Relaxed structures from a DFT study of the aqueous equilibrium [MoOF(OH)2(H2O)2] ⇌ [MoOF(OH)3]⁻ + H2O + H⁺

They can include metastable forms and fragments. Learned potentials proposed many of the starting structures.

A dissolved species (1 F, 6 H, 1 Mo and 5 O atoms, doublet), relaxed in B3LYP-D4 in a continuum of water:
13
pbc="F F F"
Mo -0.206 -0.675 -0.521
F 1.699 -1.155 -0.672
O -1.649 0.523 -0.013
O -0.061 0.098 -2.283
O 1.034 1.264 0.213
O -0.005 -1.03 1.649
O -0.954 -2.163 -0.785
H -1.977 1.167 -0.663
H -0.824 0.603 -2.611
H 0.609 1.804 0.898
H 1.929 1.079 0.542
H 0.895 -1.094 2.013
H -0.491 -0.422 2.232

A dissolved species (1 F, 4 H, 1 Mo and 4 O atoms, doublet), relaxed in B3LYP-D4 in a continuum of water:
10
pbc="F F F"
Mo 0.472 -0.516 -0.421
F 1.889 -0.582 -1.733
O 0.269 -2.149 -0.065
O -0.632 0.23 -1.819
O -1.081 0.165 0.92
O 1.716 0.473 0.678
H -1.575 0.383 -1.64
H -1.596 0.953 0.668
H -0.87 0.26 1.866
H 1.408 0.783 1.546

A dissolved species with 12 outer waters (1 F, 30 H, 1 Mo and 17 O atoms, doublet), relaxed in B3LYP-D4 in a continuum of water:
49
pbc="F F F"
Mo -0.158 -1.515 -0.325
F 1.118 -2.729 -1.244
O -0.784 0.204 0.437
O -0.796 -0.998 -2.077
O 1.634 -0.018 -0.945
O 1.09 -1.793 1.374
O -1.336 -2.597 0.205
H -0.763 0.954 -0.197
H -1.586 -0.397 -2.131
H 1.189 0.821 -1.204
H 2.232 0.258 -0.212
H 2.099 -1.802 1.341
H 0.802 -1.504 2.285
O -4.328 1.508 -0.299
H -3.901 1.149 0.514
H -4.314 2.471 -0.184
O 3.815 -2.626 -1.301
H 2.835 -2.648 -1.365
H 4.09 -1.946 -1.935
O 0.506 -0.067 -4.242
H 0.109 -0.483 -3.431
H 1.426 0.117 -4.001
O 0.011 2.207 -1.321
H -0.355 2.341 -2.229
H 0.283 3.081 -1.005
O -2.375 -1.609 3.641
H -2.682 -0.883 3.044
H -2.881 -1.495 4.46
O -2.946 0.598 -2.518
H -2.457 1.318 -2.966
H -3.391 0.999 -1.734
O -2.971 0.454 1.903
H -2.819 1.234 2.459
H -2.132 0.356 1.367
O 0.735 1.344 2.434
H 0.186 0.975 1.699
H 0.664 0.644 3.115
O 3.708 -1.713 1.299
H 3.727 -0.731 1.279
H 3.874 -1.998 0.368
O 3.111 0.968 1.194
H 3.58 1.805 1.063
H 2.293 1.18 1.721
O 0.267 -1.061 3.799
H -0.702 -1.284 3.834
H 0.684 -1.537 4.533
O -1.016 2.165 -3.844
H -0.94 2.861 -4.514
H -0.434 1.419 -4.144

A dissolved species with 12 outer waters (1 F, 30 H, 1 Mo and 17 O atoms, doublet), relaxed in B3LYP-D4 in a continuum of water:
49
pbc="F F F"
Mo -0.145 -1.554 -0.807
F 1.77 -2.09 -0.849
O -1.666 -0.396 -0.462
O 0.148 -0.725 -2.532
O 0.931 0.38 0.091
O -0.044 -2.003 1.293
O -0.865 -3.036 -1.201
H -1.729 0.451 -0.954
H -0.624 -0.272 -2.955
H 0.428 0.81 0.828
H 1.86 0.282 0.42
H 0.879 -2.029 1.687
H -0.61 -1.508 1.953
O -1.417 -0.611 3.112
H -1.184 -0.813 4.03
H -1.025 0.275 2.912
O 3.52 0.067 0.875
H 4.021 0.827 1.206
H 3.853 -0.122 -0.042
O 2.265 0.846 -3.253
H 1.986 1.651 -2.772
H 1.525 0.219 -3.053
O -2.011 0.56 -3.704
H -2.103 1.242 -3
H -1.764 1.051 -4.502
O -1.333 -5.042 0.801
H -1.197 -4.387 0.089
H -0.99 -4.595 1.59
O 0.869 2.624 -1.499
H 0.962 1.839 -0.905
H 1.243 3.368 -1.002
O 2.412 -2.028 2.298
H 2.887 -1.277 1.87
H 2.437 -1.841 3.248
O -0.44 1.689 2.063
H 0.05 2.373 2.542
H -1.268 2.12 1.731
O -3.599 -0.104 1.391
H -2.943 -0.311 0.675
H -3.095 -0.33 2.198
O -1.891 2.256 -1.547
H -0.942 2.514 -1.497
H -2.282 2.468 -0.669
O 3.946 -0.705 -1.68
H 3.236 -1.348 -1.468
H 3.476 -0.057 -2.259
O -2.844 2.492 1.045
H -3.418 3.166 1.439
H -3.273 1.613 1.226

A dissolved species (1 F, 3 H, 1 Mo and 4 O atoms, charge -1, doublet), relaxed in B3LYP-D4 in a continuum of water:
9
pbc="F F F"
Mo 0.047 -0.238 0.37
F -0.44 0.912 1.902
O -1.895 -0.488 0.227
O 0.808 -1.587 1.068
O 0.052 -0.558 -1.568
O 1.323 1.2 -0.047
H 0.837 -0.205 -2.018
H 1.441 1.81 0.699
H -2.172 -0.844 -0.633

A dissolved species (1 F, 5 H, 1 Mo and 5 O atoms, charge -1, doublet), relaxed in B3LYP-D4 in a continuum of water:
12
pbc="F F F"
Mo 0.753 0.573 -0.153
F 1.871 0.187 1.439
O -0.3 1.75 1.047
O 1.772 1.625 -1.011
O 1.279 -1.239 -0.761
O -0.874 0.496 -1.265
O -0.726 -1.076 1.279
H -1.157 2.015 0.678
H 0.777 -1.614 -1.501
H -0.878 -0.164 -1.976
H -0.925 -1.874 0.765
H -1.593 -0.678 1.457

A dissolved species (1 F, 3 H, 1 Mo and 4 O atoms, charge -1, doublet), relaxed in B3LYP-D4 in a continuum of water:
9
pbc="F F F"
Mo 0.516 -0.004 0.207
F 2.173 -0.362 -0.81
O 1.072 0.569 1.706
O 0.355 -1.961 0.183
O 0.324 1.447 -1.103
O -1.445 -0.061 0.36
H -0.531 -2.272 0.434
H -0.543 1.881 -1.144
H -1.92 0.764 0.168

A dissolved species (1 F, 5 H, 1 Mo and 5 O atoms, charge -1, doublet), relaxed in B3LYP-D4 in a continuum of water:
12
pbc="F F F"
Mo 0.099 0.742 -0.595
F 1.979 1.262 -0.242
O -1.582 -0.233 -0.262
O -0.289 1.779 -1.881
O -0.351 1.775 1.037
O 0.879 -0.862 -1.465
O 0.843 -0.81 1.393
H -1.707 -1.056 -0.759
H -1.245 1.599 1.371
H 0.268 -1.584 -1.681
H 0.132 -0.907 2.046
H 0.975 -1.704 1.039

A dissolved species (1 F, 3 H, 1 Mo and 4 O atoms, charge -1, doublet), relaxed in B3LYP-D4 in a continuum of water:
9
pbc="F F F"
Mo -0.091 -0.159 0.316
F -1.928 0.18 -0.344
O -0.279 -0.511 1.967
O -0.204 -1.771 -0.801
O 0.159 1.763 -0.009
O 1.833 -0.294 -0.04
H -1.117 -1.98 -1.059
H -0.687 2.229 -0.105
H 2.314 0.542 0.074

A dissolved species (1 F, 5 H, 1 Mo and 5 O atoms, charge -1, doublet), relaxed in B3LYP-D4 in a continuum of water:
12
pbc="F F F"
Mo -0.034 0.73 -0.503
F -1.704 -0.282 -0.86
O -0.295 2.141 -1.41
O 1.744 1.001 0.29
O 0.872 -0.517 -1.751
O -0.777 1.13 1.292
O 0.242 -1.516 0.873
H 1.722 1.411 1.17
H 0.253 -1.07 -2.253
H -1.714 0.891 1.375
H -0.498 -1.629 1.49
H 0.191 -2.289 0.288

A dissolved species with 12 outer waters (1 F, 27 H, 1 Mo and 16 O atoms, charge -1, doublet), relaxed in B3LYP-D4 in a continuum of water:
45
pbc="F F F"
Mo 0.852 -0.838 -0.508
F 0.528 -0.897 1.452
O -1.012 -1.471 -0.59
O 1.974 -2.078 -0.759
O 0.532 -0.098 -2.315
O 1.695 0.879 -0.105
H 1.233 0.494 -2.684
H 1.699 1.145 0.845
H -1.488 -1.418 -1.452
O -1.744 1.403 -2.339
H -0.866 0.941 -2.359
H -1.638 2.205 -2.872
O 3.978 1.599 -1.306
H 4.214 2.488 -0.999
H 3.159 1.354 -0.795
O -2.608 -1.248 -2.918
H -1.885 -1.504 -3.535
H -2.532 -0.274 -2.864
O -2.395 0.796 0.311
H -2.236 1.23 -0.556
H -1.984 -0.087 0.172
O -1.255 -0.023 4.492
H -1.722 0.353 5.253
H -1.314 0.669 3.791
O -0.275 -3.139 2.819
H -0.848 -3.485 2.101
H 0.066 -2.307 2.434
O -1.837 -3.773 0.57
H -1.531 -2.941 0.121
H -1.465 -4.493 0.039
O -1.205 1.871 2.471
H -1.635 1.518 1.643
H -1.666 2.699 2.675
O 2.448 1.462 -3.562
H 3.082 1.615 -2.818
H 2.087 2.338 -3.768
O 1.531 1.877 2.481
H 1.879 2.777 2.563
H 0.545 1.972 2.473
O -0.23 -1.816 -4.249
H 0.124 -1.179 -3.572
H -0.087 -1.384 -5.104
O 1.562 0.077 4.674
H 1.687 0.716 3.942
H 0.586 -0.028 4.707

A dissolved species with 12 outer waters (1 F, 27 H, 1 Mo and 16 O atoms, charge -1, doublet), relaxed in B3LYP-D4 in a continuum of water:
45
pbc="F F F"
Mo -0.449 -1.408 1.002
F -1.013 -2.113 2.769
O -2.209 -2.012 0.452
O 0.818 -2.496 0.643
O -0.476 -0.255 -0.62
O 0.098 0.148 2.026
H 0.303 0.343 -0.703
H -0.094 1.066 1.691
H -2.518 -1.825 -0.467
O -0.426 2.74 1.492
H 0.256 3.192 0.943
H -1.292 2.907 1.053
O 1.849 1.238 -0.951
H 2.31 0.936 -0.126
H 2.388 0.913 -1.688
O 1.416 -3.499 -1.986
H 0.763 -2.91 -2.424
H 1.311 -3.27 -1.044
O -0.529 -1.698 -2.907
H -0.275 -1.125 -3.646
H -0.467 -1.125 -2.094
O -2.932 3.045 0.35
H -2.873 2.375 -0.376
H -3.071 3.892 -0.097
O 3.556 -2.139 1.236
H 4.072 -2.314 0.434
H 2.633 -2.369 0.996
O 1.695 3.834 0.041
H 2.364 3.71 0.753
H 1.778 3.008 -0.486
O 2.794 0.511 1.504
H 1.868 0.345 1.807
H 3.202 -0.385 1.448
O -3.242 -1.598 -2.139
H -3.244 -0.623 -2.026
H -2.386 -1.76 -2.59
O -2.605 1.091 -1.542
H -1.793 0.629 -1.188
H -2.315 1.51 -2.367
O 3.554 3.103 2.015
H 3.352 2.141 1.925
H 3.286 3.331 2.918
O -3.776 -3.851 1.688
H -3.21 -3.177 1.231
H -4.473 -4.058 1.048

A dissolved species with 12 outer waters (1 F, 29 H, 1 Mo and 17 O atoms, charge -1, doublet), relaxed in B3LYP-D4 in a continuum of water:
48
pbc="F F F"
Mo -0.112 1.173 -0.735
F 1.658 2.053 -0.32
O -1.602 -0.113 -0.559
O -0.593 2.163 -2.018
O -0.818 2.114 0.843
O 0.934 -0.237 -1.738
O 0.872 -0.178 1.099
H -1.484 -0.932 -1.091
H -1.73 1.926 1.161
H 0.413 -1.04 -1.952
H 0.199 -0.805 1.436
H 1.62 -0.723 0.779
O -1.528 0.33 3.887
H -0.776 0.972 3.797
H -1.619 0.144 4.833
O -0.531 0.346 -5.449
H 0.34 0.456 -4.996
H -0.411 -0.424 -6.024
O -1.495 -1.506 1.833
H -1.546 -0.916 2.62
H -1.709 -0.944 1.053
O 0.295 2.268 3.288
H -0.09 2.278 2.371
H 1.253 2.153 3.114
O -0.247 -3.619 0.57
H -0.679 -2.948 1.147
H -0.7 -4.452 0.766
O -3.282 1.715 2.144
H -3.71 1.097 1.508
H -2.832 1.155 2.81
O -4.217 0.197 0.026
H -4.549 -0.694 0.212
H -3.273 0.066 -0.251
O 2.977 -1.276 -0.406
H 3.112 -2.209 -0.627
H 2.254 -0.952 -1.015
O 1.842 0.715 -4.07
H 2.557 0.133 -4.368
H 1.562 0.352 -3.185
O -0.778 -2.449 -1.838
H -1.24 -3.02 -2.469
H -0.61 -2.993 -1.028
O 4.196 1.2 -1.07
H 3.328 1.61 -0.887
H 4.024 0.258 -0.872
O 2.895 2.152 2.152
H 3.362 1.309 2.248
H 2.468 2.094 1.271

A dissolved species with 12 outer waters (1 F, 29 H, 1 Mo and 17 O atoms, charge -1, doublet), relaxed in B3LYP-D4 in a continuum of water:
48
pbc="F F F"
Mo 0.384 0.617 -1.788
F 2.338 1.045 -1.721
O -1.359 -0.229 -1.279
O -0.093 1.621 -3.068
O 0.222 1.833 -0.231
O 0.899 -1.043 -2.774
O 1.126 -0.816 -0.039
H -1.429 -1.164 -1.566
H -0.664 1.959 0.17
H 0.23 -1.754 -2.746
H 0.953 -0.616 0.905
H 1.09 -1.792 -0.131
O 0.635 -0.276 2.649
H -0.304 -0.332 2.367
H 0.875 0.684 2.586
O -4.147 2.992 -0.477
H -5.039 2.812 -0.143
H -3.975 2.285 -1.152
O 4.215 -0.486 -0.394
H 3.536 0.108 -0.778
H 3.888 -0.696 0.508
O -1.877 -0.374 1.382
H -1.69 -0.378 0.403
H -2.587 -1.018 1.52
O -1.105 -2.972 -1.921
H -0.343 -3.353 -1.428
H -1.418 -3.666 -2.519
O -3.496 1.067 -2.286
H -4.185 0.396 -2.401
H -2.714 0.574 -1.915
O 3.127 -2.451 -2.137
H 2.363 -1.891 -2.443
H 3.607 -1.86 -1.514
O -0.74 3.846 3.062
H -1.028 3.631 3.962
H -1.343 3.333 2.468
O -2.145 2.354 1.28
H -2.909 2.598 0.702
H -2.218 1.385 1.44
O 1.213 -3.558 -0.566
H 1.484 -4.228 0.078
H 2.015 -3.342 -1.112
O 3.389 -1.133 2.266
H 2.437 -0.972 2.423
H 3.509 -2.079 2.436
O 1.422 2.292 2.151
H 1.096 2.16 1.222
H 0.751 2.891 2.549
